Cubic AuIF6 from first principles

AuIF6 was built from AgIF6 (Fm-3m; itself a constructed crystal) by replacing Ag by Au, then relaxing it anew from a structure of space group Fm-3m.

Structure relaxed by PBEsol in the program VASP. Also run on that structure: the hybrid HSE06 (VASP). Relaxed separately: the machine-learned potential PET-MAD-S 1.6.

Computing times, on virtual CPUs of a shared Intel Xeon server
Method | k-points | One run
PBEsol (VASP) | 5×5×5 | not given
r2SCAN (Quantum ESPRESSO) | 5×5×5 | 6.9 min on 4 CPUs
HSE06 (VASP) | 3×3×3 | not given
PET-MAD-S 1.6 | n/a | under 1 s on 1 CPU
One run is the wall time to compute the 8-atom cell from scratch, at fixed geometry with those k-points, plus any analysis of its bands, orbitals and charges, which differs between methods. Semilocal runs correct the energies, forces and stresses of HSE06 (VASP) for a coarse k-mesh, and a single run's time leaves them out.

A machine-learned potential finds that this structure, once disturbed, distorts and gains at least 62 meV per atom. Spin-orbit coupling is left out of the properties listed below, though the crystal holds I. The formation energy's elemental references include the I2 molecule. The HSE06 k-mesh is coarse, which can put its gap about 0.05 eV off.

The crystal is cubic (Fm-3m). Its primitive cell in POSCAR format:
AuIF6
1.0
0 4.3851 4.3851
4.3851 0 4.3851
4.3851 4.3851 0
F Au I
6 1 1
Direct
0.7301 0.2699 0.2699
0.2699 0.7301 0.7301
0.2699 0.7301 0.2699
0.7301 0.2699 0.7301
0.2699 0.2699 0.7301
0.7301 0.7301 0.2699
0 0 0
0.5 0.5 0.5

At 0 K, PBEsol finds no imaginary vibration at the zone centre, though local-orbital optB88-vdW in the program SIESTA finds it unstable, with imaginary vibration at the zone centre (down to 40i cm⁻¹).

Property | Method and value
Band gap (eV) | PBEsol gives 0.47, HSE06 gives 1.61
Formation energy (eV/atom) | PBEsol gives −1.247, PET-MAD-S 1.6 gives −1.234
Volume per atom (Å³) | PBEsol gives 21.08, PET-MAD-S 1.6 gives 21.27
Bulk modulus (GPa) | PBEsol gives 38
Harmonic-mean electron mass (m_e) | PBEsol gives 0.549, HSE06 gives 0.562

In PBEsol the gap is indirect; the valence edge is mainly Au d and F p; the conduction edge is mainly Au s and I p.